Relaxed point defects in Bi4Ti3O12 (Pc)

Each is one defect in a periodic cell, named by the atoms that it adds and removes. Nearby atoms may have rearranged, and its site needn't be the most stable one. Unless it was free, the lattice is the bulk crystal's, which may come from another functional.

One interstitial F atom (Bi32FO96Ti24, charge +1), loosely relaxed in r2SCAN:
153
Lattice="-1.7702 0 10.7834 -0.8851 -10.8208 5.3917 16.7893 0 -0.0022" pbc="T T T"
O 5.605 -0.221 0.131
Bi 7.279 -1.359 1.251
O 13.659 -2.406 1.586
O 1.065 -2.689 1.716
Bi 11.562 -1.387 2.007
O 11.315 -3.668 2.414
Ti 13.618 -4.037 2.562
O 5.581 -2.627 2.612
Bi -0.421 -1.241 2.714
O 5.152 -5.236 2.826
O 15.333 -4.407 2.826
O 9.521 -5.581 3.243
Bi 2.109 -3.967 3.203
O 9.531 -0.16 3.266
O 8.917 -2.93 3.528
O 3.081 -7.111 3.649
O 3.059 -1.661 3.663
O 12.818 -5.571 3.762
O 12.783 -0.151 3.783
Ti 4.795 -6.791 3.888
Bi 6.813 -4.084 3.947
Ti 4.779 -1.377 3.891
O 13.157 -8.383 4.238
O 13.196 -2.983 4.236
O 0.623 -8.185 4.351
O 0.651 -5.479 4.379
O 0.595 -2.774 4.38
O 0.625 -0.064 4.376
Ti 8.986 -6.777 4.543
O 7.058 -6.424 4.485
O 7.07 -1.03 4.502
Ti 9.009 -1.378 4.553
Bi 11.172 -4.068 4.653
O 10.85 -7.167 5.112
O 10.87 -1.749 5.1
Ti 13.124 -1.366 5.248
O 5.172 -8.236 5.32
Ti 13.165 -6.785 5.259
O 5.157 -2.831 5.307
Bi -0.869 -9.604 5.378
Bi -0.877 -4.242 5.419
O 14.894 -6.512 5.538
O 4.708 -5.629 5.532
O 4.715 -0.22 5.538
O 14.834 -1.019 5.61
Bi 1.69 -6.91 5.805
Bi 1.621 -1.506 5.839
O 9.091 -5.265 5.947
O 9.118 -10.673 5.958
O 8.47 -7.914 6.223
O 8.507 -2.488 6.249
O 2.634 -9.198 6.336
O 2.615 -3.785 6.292
O 12.311 -5.288 6.412
O 12.313 -10.617 6.489
Ti 4.355 -9.492 6.58
Ti 4.324 -4.07 6.576
Bi 6.389 -6.765 6.654
Bi 6.386 -1.358 6.654
O 12.686 -2.474 6.884
O 12.755 -7.842 6.953
O 0.183 -10.807 7.064
O 0.185 -8.118 7.052
O 0.196 -5.432 7.055
O 0.106 -2.718 7.071
O 6.629 -9.851 7.176
Ti 8.566 -9.472 7.25
O 6.654 -4.406 7.187
Ti 8.574 -4.062 7.238
Bi 10.703 -6.782 7.359
Bi 10.685 -1.309 7.36
F 14.482 -4.564 7.596
O 10.42 -9.059 7.837
O 10.497 -3.715 7.799
Ti 12.541 -4.052 7.862
Ti 12.7 -9.417 8.01
O 4.729 -8.038 8.011
O 4.689 -2.625 7.995
Bi -1.265 -6.761 8.062
Bi 15.435 -1.249 8.08
O 4.265 -10.643 8.229
O 4.278 -5.23 8.224
O 14.414 -9.794 8.308
Bi 1.23 -9.415 8.503
Bi 1.138 -3.994 8.546
O 8.687 -5.582 8.665
O 8.677 -0.179 8.657
O 8.005 -8.328 8.904
O 2.188 -7.098 9.02
O 8.115 -2.968 8.958
O 2.156 -1.672 9.04
O 11.954 -5.549 9.16
O 11.875 -0.13 9.182
Bi 5.945 -9.516 9.344
Ti 3.902 -6.788 9.274
Bi 5.941 -4.091 9.34
O 13.563 -3.253 9.297
Ti 3.879 -1.387 9.271
O 12.216 -2.853 9.641
O 12.31 -8.381 9.658
O -0.284 -8.19 9.724
O -0.326 -5.465 9.733
O -0.336 -2.78 9.777
O -0.28 -0.068 9.752
O 6.181 -6.392 9.886
O 6.211 -1.044 9.872
Ti 8.104 -6.812 9.953
Ti 8.15 -1.381 9.956
Bi 10.285 -9.468 10.085
Bi 10.111 -4.174 10.086
O 9.975 -7.155 10.517
O 10.016 -1.801 10.547
O 4.287 -8.235 10.706
Ti 12.275 -6.745 10.673
O 4.265 -2.825 10.691
Bi -1.764 -9.625 10.777
Ti 12.2 -1.181 10.786
O 3.806 -5.635 10.922
O 13.98 -6.46 11.044
Bi -1.699 -4.21 10.993
O 13.934 -0.945 11.059
Bi 0.767 -6.926 11.191
Bi 0.766 -1.5 11.19
O 8.238 -5.218 11.318
O 8.234 -10.671 11.362
O 7.559 -7.908 11.601
O 7.614 -2.481 11.641
O 1.749 -9.165 11.712
O 1.733 -3.769 11.684
O 11.447 -5.243 11.84
O 11.433 -10.677 11.881
Ti 3.465 -9.485 11.974
Bi 5.479 -6.751 12.049
Ti 3.44 -4.067 11.96
O 11.85 -7.849 12.344
O -0.722 -10.816 12.45
O -0.723 -8.122 12.431
O -0.62 -5.447 12.537
O 5.741 -9.855 12.578
Ti 7.662 -9.453 12.634
O 5.739 -4.406 12.553
Ti 7.658 -4.055 12.649
Bi 9.876 -6.756 12.785
O 9.522 -9.062 13.205
Ti 11.801 -9.46 13.377
O 3.842 -8.044 13.403
Bi -2.166 -6.695 13.504
O 3.373 -10.646 13.617
O 13.518 -9.805 13.703
Bi 0.324 -9.399 13.887
O 7.139 -8.353 14.315
Bi 5.058 -9.523 14.745
Bi 9.329 -9.436 15.438

One interstitial F atom (Bi32FO96Ti24, charge +3), loosely relaxed in r2SCAN:
153
Lattice="-1.7702 0 10.7834 -0.8851 -10.8208 5.3917 16.7893 0 -0.0022" pbc="T T T"
O 5.611 -0.214 0.155
Bi 7.369 -1.42 1.281
O 1.078 -2.664 1.588
O 13.672 -2.405 1.587
Bi 11.61 -1.32 2.033
O 11.343 -3.629 2.452
Ti 13.554 -4.022 2.581
O 5.64 -2.617 2.63
Bi -0.401 -1.222 2.634
O 5.179 -5.22 2.85
O 15.273 -4.428 2.912
Bi 2.099 -3.954 3.054
O 9.593 -5.559 3.306
O 9.487 -0.143 3.27
O 8.939 -2.916 3.548
O 3.099 -1.643 3.639
O 3.085 -7.048 3.694
O 12.725 -5.562 3.794
O 12.77 -0.162 3.815
Ti 4.834 -6.769 3.896
Ti 4.827 -1.371 3.894
Bi 6.859 -4.075 3.985
O 13.213 -8.379 4.335
O 0.615 -5.472 4.304
O 13.215 -2.982 4.281
O 0.631 -2.762 4.284
O 0.643 -0.094 4.33
O 0.643 -8.264 4.406
O 7.101 -6.409 4.505
O 7.085 -1.021 4.528
Ti 9.028 -6.78 4.596
Ti 9.02 -1.361 4.573
Bi 11.142 -9.468 4.742
Bi 11.143 -4.055 4.707
O 10.897 -1.711 5.135
Bi -0.768 -9.84 5.152
O 10.897 -7.161 5.184
O 5.197 -8.233 5.339
Ti 13.062 -6.76 5.287
Bi 15.873 -4.178 5.259
O 5.176 -2.821 5.331
Ti 13.141 -1.376 5.279
O 4.739 -5.635 5.549
Bi 1.728 -6.768 5.624
O 14.875 -1.056 5.606
O 4.738 -0.21 5.553
O 14.717 -6.196 5.661
Bi 1.694 -1.554 5.763
O 9.103 -10.661 5.982
O 9.136 -5.255 6.004
O 8.479 -7.912 6.234
F 2.764 -9.192 6.346
O 2.635 -3.816 6.293
O 8.531 -2.476 6.267
O 12.317 -10.632 6.509
O 12.268 -5.217 6.526
Ti 4.63 -9.541 6.612
Ti 4.36 -4.076 6.587
Bi 6.433 -6.732 6.689
Bi 6.412 -1.356 6.674
O -0.902 -8.33 6.776
O 0.245 -10.764 7.018
O 12.784 -7.81 7.029
O 0.119 -5.404 7.005
O 0.199 -2.706 7.014
O 12.753 -2.406 6.965
O 0.42 -8.124 7.086
O 6.57 -9.814 7.159
O 6.674 -4.408 7.2
Ti 8.593 -9.451 7.282
Ti 8.595 -4.038 7.282
Bi 10.729 -6.733 7.446
Bi 10.675 -1.31 7.381
O 10.423 -9.084 7.854
O 10.478 -3.619 7.869
Bi -1.26 -1.344 7.938
Ti 12.687 -9.454 8.002
O 4.77 -8.019 8.046
Bi 15.222 -6.377 7.998
Ti 12.611 -3.975 7.967
O 4.731 -2.628 8.008
O 4.293 -5.226 8.24
O 4.285 -10.613 8.264
O 14.387 -4.342 8.252
O 14.353 -9.927 8.417
Bi 1.192 -4.052 8.452
Bi 1.244 -9.534 8.679
O 8.716 -5.542 8.712
O 8.697 -0.154 8.685
O 8.006 -8.303 8.907
O 8.085 -2.922 8.958
O 2.207 -7.118 9.08
O 2.237 -1.726 9.069
O 11.904 -5.554 9.213
O 11.86 -0.152 9.208
Ti 3.926 -6.788 9.289
Ti 3.955 -1.392 9.272
Bi 5.966 -9.479 9.426
Bi 5.979 -4.1 9.364
O 12.308 -8.386 9.688
O -0.249 -8.264 9.725
O -0.317 -5.471 9.72
O 12.35 -2.926 9.681
O -0.242 -2.812 9.706
O -0.14 -0.159 9.654
O 6.23 -6.389 9.923
O 6.215 -1.008 9.89
Ti 8.154 -6.791 9.973
Ti 8.151 -1.365 9.969
Bi 10.307 -9.485 10.124
Bi 10.238 -4.071 10.118
O 10.019 -7.181 10.542
O 10.035 -1.734 10.561
Bi 15.022 -9.615 10.701
O 4.332 -8.233 10.73
Ti 12.22 -6.764 10.684
O 4.339 -2.815 10.734
Ti 12.184 -1.342 10.652
Bi -1.729 -4.135 10.789
O 3.857 -5.627 10.943
O 13.947 -6.414 11.048
O 13.969 -0.835 10.979
Bi 0.753 -6.897 11.096
Bi 0.896 -1.587 11.122
O 8.252 -10.655 11.382
O 8.288 -5.253 11.395
O 7.622 -7.903 11.636
O 7.617 -2.499 11.633
O 1.77 -9.184 11.697
O 1.786 -3.754 11.698
O 11.521 -10.616 11.917
O 11.425 -5.247 11.894
Ti 3.489 -9.486 11.993
Ti 3.503 -4.077 11.983
Bi 5.535 -6.747 12.07
O -0.687 -10.807 12.39
O -0.729 -8.064 12.428
O 11.908 -7.836 12.404
O -0.732 -5.343 12.415
O 5.788 -9.829 12.594
O 5.78 -4.409 12.596
Ti 7.712 -9.449 12.671
Ti 7.71 -4.053 12.681
Bi 9.806 -6.712 12.807
O 9.614 -9.07 13.252
Bi 14.542 -6.639 13.329
Ti 11.735 -9.411 13.391
O 3.849 -8.028 13.422
O 3.408 -10.633 13.636
Bi 0.359 -9.388 13.765
O 13.507 -9.807 13.891
O 7.197 -8.323 14.331
Bi 5.122 -9.499 14.744

One interstitial F atom (Bi32FO96Ti24, atomic moments summing to 0.9 μB), loosely relaxed in r2SCAN:
153
Lattice="-1.7702 0 10.7834 -0.8851 -10.8208 5.3917 16.7893 0 -0.0022" pbc="T T T"
Bi 7.31 -1.423 1.238
O 0.979 -2.646 1.64
O 13.614 -2.434 1.578
Bi 11.59 -1.354 1.993
O 11.315 -3.665 2.444
Ti 13.537 -4.05 2.583
O 5.621 -2.593 2.61
Bi 16.336 -1.202 2.646
O 5.147 -5.209 2.872
O 15.251 -4.394 2.926
Bi 2.041 -3.906 3.073
O 9.564 -5.58 3.289
O 9.477 -0.169 3.256
O 8.918 -2.924 3.534
O 3.051 -7.101 3.634
O 3.019 -1.67 3.629
O 12.757 -5.585 3.793
O 12.779 -0.171 3.778
Ti 4.769 -6.789 3.916
Ti 4.737 -1.377 3.9
Bi 6.818 -4.078 3.985
O 13.174 -8.407 4.278
O 0.547 -5.429 4.34
O 13.174 -2.992 4.274
O 0.53 -2.728 4.347
O 0.576 -8.157 4.373
O 0.591 -0.015 4.363
O 7.078 -6.38 4.525
O 7.068 -0.988 4.496
Ti 9.018 -6.799 4.57
Ti 9.021 -1.389 4.569
Bi 11.148 -4.089 4.695
O 10.859 -7.193 5.142
O 10.866 -1.75 5.128
O 5.218 -8.257 5.285
Ti 13.11 -6.79 5.289
Bi 15.852 -4.151 5.339
O 5.125 -2.813 5.299
Ti 13.111 -1.372 5.272
Bi -0.873 -9.57 5.39
O 4.731 -0.165 5.477
O 14.826 -6.444 5.616
O 4.693 -5.645 5.553
O 14.824 -1.033 5.602
F 2.687 -9.791 5.678
Bi 1.589 -6.756 5.769
Bi 1.589 -1.476 5.805
O 9.024 -10.682 5.966
O 9.119 -5.271 5.984
O 8.457 -7.911 6.234
O 8.448 -2.504 6.219
O 2.574 -3.777 6.338
O 12.325 -10.667 6.482
Ti 4.493 -9.564 6.535
O 12.314 -5.266 6.483
Bi 6.419 -6.722 6.637
Ti 4.297 -4.075 6.606
Bi 6.331 -1.348 6.663
O 12.724 -7.852 6.965
O 0.14 -5.359 7.033
O 0.104 -2.665 7.045
O 12.728 -2.442 6.963
O 0.178 -10.744 7.067
O 0.21 -8.064 7.068
O 6.522 -9.782 7.193
O 6.629 -4.442 7.169
Ti 8.534 -9.467 7.264
O 3.318 -8.228 7.283
Ti 8.564 -4.046 7.255
Bi 10.693 -6.762 7.395
Bi 10.725 -1.341 7.396
O 10.385 -9.096 7.816
O 10.428 -3.668 7.83
Ti 12.681 -9.461 7.979
O 4.561 -7.92 7.979
Ti 12.661 -4.056 7.976
O 4.726 -2.636 7.985
Bi 15.458 -6.629 8.054
Bi 15.426 -1.235 8.06
O 4.268 -10.649 8.176
O 14.399 -9.782 8.277
O 4.212 -5.185 8.27
O 14.377 -4.423 8.282
Bi 1.161 -3.931 8.507
Bi 1.139 -9.333 8.619
O 8.642 -5.596 8.664
O 8.657 -0.16 8.665
O 8.004 -8.369 8.941
O 8.06 -2.948 8.918
O 2.162 -1.688 9.053
O 11.87 -5.579 9.179
O 11.887 -0.176 9.175
O 2.073 -6.943 9.274
Ti 3.902 -1.403 9.273
Bi 5.914 -9.62 9.415
Ti 3.803 -6.654 9.448
Bi 5.938 -4.092 9.351
O 12.27 -8.397 9.649
O 12.295 -2.988 9.662
O -0.347 -2.749 9.726
O -0.328 -0.053 9.731
O -0.349 -8.155 9.772
O -0.326 -5.448 9.753
O 6.211 -1.084 9.829
Ti 8.086 -6.81 9.944
O 6.149 -6.432 9.87
Ti 8.12 -1.389 9.939
Bi 10.253 -9.483 10.078
Bi 10.243 -4.078 10.076
O 9.966 -7.19 10.523
O 9.987 -1.753 10.533
O 4.272 -8.201 10.703
Ti 12.212 -6.785 10.672
Bi 14.989 -4.166 10.747
O 4.301 -2.849 10.703
Ti 12.231 -1.376 10.676
Bi 14.989 -9.588 10.797
O 3.954 -0.262 10.861
O 13.924 -6.438 11.011
O 3.833 -5.592 11.002
O 13.941 -1.011 11.023
Bi 0.718 -6.85 11.217
Bi 0.734 -1.456 11.156
O 8.224 -10.664 11.355
O 8.203 -5.282 11.365
O 7.582 -7.91 11.628
O 7.604 -2.533 11.606
O 1.713 -9.14 11.691
O 1.701 -3.757 11.767
O 11.439 -10.666 11.874
O 11.429 -5.258 11.872
Ti 3.424 -9.448 11.984
Bi 5.521 -6.786 12.081
Ti 3.426 -4.027 12.053
O -0.761 -10.799 12.429
O -0.819 -8.083 12.441
O 11.843 -7.848 12.355
O -0.795 -5.343 12.448
O 5.755 -9.838 12.545
O 5.757 -4.427 12.614
Ti 7.68 -9.477 12.651
Ti 7.676 -4.074 12.658
Bi 9.799 -6.765 12.773
O 9.534 -9.074 13.235
Ti 11.789 -9.454 13.371
O 3.854 -8.032 13.397
Bi 14.519 -6.638 13.428
O 3.397 -10.673 13.562
O 13.504 -9.793 13.687
Bi 0.273 -9.349 13.901
O 7.107 -8.32 14.303
Bi 5.052 -9.535 14.718
Bi 9.389 -9.499 15.483

One interstitial F atom (Bi32FO96Ti24, charge +2, atomic moments summing to 0.9 μB), loosely relaxed in r2SCAN:
153
Lattice="-1.7702 0 10.7834 -0.8851 -10.8208 5.3917 16.7893 0 -0.0022" pbc="T T T"
O 5.613 -0.217 0.118
Bi 7.265 -1.359 1.247
O 13.664 -2.399 1.591
O 1.025 -2.718 1.677
Bi 11.54 -1.386 2.026
O 11.317 -3.666 2.413
Ti 13.618 -4.039 2.561
O 5.578 -2.631 2.606
Bi -0.443 -1.235 2.695
O 5.161 -5.24 2.819
O 15.331 -4.413 2.825
O 9.526 -5.588 3.236
Bi 2.101 -3.96 3.19
O 9.546 -0.164 3.274
O 8.93 -2.937 3.542
O 3.081 -7.104 3.641
O 3.054 -1.667 3.637
O 12.819 -5.582 3.762
O 12.787 -0.145 3.807
Ti 4.794 -6.792 3.884
Bi 6.8 -4.086 3.948
Ti 4.772 -1.383 3.881
O 13.162 -8.4 4.244
O 13.196 -2.986 4.243
O 0.623 -8.181 4.34
O 0.649 -5.477 4.358
O 0.593 -2.775 4.364
O 0.622 -0.064 4.371
Ti 8.981 -6.775 4.538
O 7.066 -6.428 4.484
O 7.078 -1.038 4.502
Bi 11.156 -4.069 4.634
Ti 9.01 -1.379 4.564
O 10.853 -7.17 5.121
O 10.882 -1.76 5.114
O 5.176 -8.234 5.316
Ti 13.165 -6.807 5.251
O 5.15 -2.831 5.299
Ti 13.119 -1.376 5.262
Bi -0.863 -9.601 5.372
Bi -0.876 -4.239 5.404
O 4.717 -5.627 5.527
O 4.72 -0.217 5.523
O 14.89 -6.519 5.551
O 14.828 -1.025 5.636
Bi 1.682 -6.907 5.792
Bi 1.619 -1.499 5.826
O 9.098 -5.262 5.947
O 9.125 -10.669 5.964
O 8.491 -7.905 6.241
O 2.636 -9.204 6.319
O 2.609 -3.801 6.29
O 8.52 -2.481 6.268
O 12.317 -5.284 6.397
O 12.292 -10.584 6.52
Ti 4.351 -9.492 6.573
Ti 4.319 -4.07 6.57
Bi 6.381 -6.768 6.653
Bi 6.374 -1.356 6.651
O 12.71 -2.484 6.938
O 0.192 -8.123 7.046
O 12.757 -7.83 6.965
O 0.197 -5.434 7.042
O 0.111 -2.713 7.047
O 0.185 -10.819 7.061
O 6.635 -9.852 7.175
O 6.665 -4.398 7.19
Ti 8.57 -4.067 7.234
Ti 8.559 -9.476 7.258
Bi 10.669 -6.82 7.353
Bi 10.677 -1.314 7.365
F 14.477 -4.565 7.659
Ti 12.513 -4.124 7.821
O 10.521 -3.72 7.808
O 10.417 -9.05 7.855
Ti 12.702 -9.395 8.037
O 4.727 -8.042 8.006
Bi -1.266 -6.766 8.037
O 4.68 -2.628 7.987
Bi 15.442 -1.232 8.047
O 4.271 -10.651 8.217
O 4.284 -5.234 8.217
O 14.417 -9.79 8.313
Bi 1.23 -9.431 8.492
Bi 1.14 -3.99 8.514
O 8.705 -5.583 8.67
O 8.679 -0.183 8.658
O 7.999 -8.33 8.909
O 2.188 -7.097 9.028
O 8.155 -2.989 8.989
O 2.149 -1.669 9.035
O 12.011 -5.524 9.167
O 11.87 -0.153 9.201
Bi 5.933 -9.525 9.343
Ti 3.902 -6.792 9.271
Bi 5.924 -4.094 9.341
Ti 3.872 -1.39 9.264
O 13.538 -3.16 9.351
O 12.317 -8.364 9.673
O -0.273 -8.199 9.718
O -0.303 -5.48 9.726
O 12.259 -2.829 9.697
O -0.278 -0.067 9.743
O -0.341 -2.796 9.761
O 6.189 -6.386 9.889
O 6.219 -1.057 9.868
Ti 8.1 -6.826 9.96
Ti 8.151 -1.372 9.965
Bi 10.293 -9.47 10.106
Bi 10.019 -4.172 10.09
O 9.985 -7.144 10.514
O 10.016 -1.794 10.568
O 4.291 -8.233 10.7
Ti 12.273 -6.723 10.677
O 4.256 -2.827 10.684
Bi -1.758 -9.61 10.77
Ti 12.18 -1.122 10.845
O 3.812 -5.634 10.916
Bi -1.658 -4.244 10.96
O 13.981 -6.43 11.061
O 13.921 -0.908 11.094
Bi 0.794 -6.95 11.172
Bi 0.751 -1.503 11.166
O 8.253 -5.196 11.309
O 8.243 -10.669 11.363
O 7.572 -7.896 11.609
O 1.753 -9.163 11.697
O 1.722 -3.776 11.684
O 7.622 -2.47 11.66
O 11.438 -5.243 11.847
O 11.429 -10.687 11.895
Ti 3.466 -9.486 11.967
Ti 3.428 -4.067 11.955
Bi 5.469 -6.75 12.05
O 11.857 -7.852 12.35
O -0.713 -10.809 12.441
O -0.719 -8.113 12.426
O -0.644 -5.427 12.504
O 5.742 -4.403 12.549
O 5.748 -9.854 12.572
Ti 7.664 -9.452 12.631
Ti 7.646 -4.047 12.657
Bi 9.882 -6.755 12.787
O 9.529 -9.069 13.205
Ti 11.799 -9.463 13.376
O 3.841 -8.049 13.399
Bi -2.183 -6.702 13.495
O 3.381 -10.653 13.605
O 13.517 -9.819 13.698
Bi 0.32 -9.388 13.891
O 7.152 -8.363 14.325
Bi 5.051 -9.53 14.739
Bi 9.306 -9.436 15.43
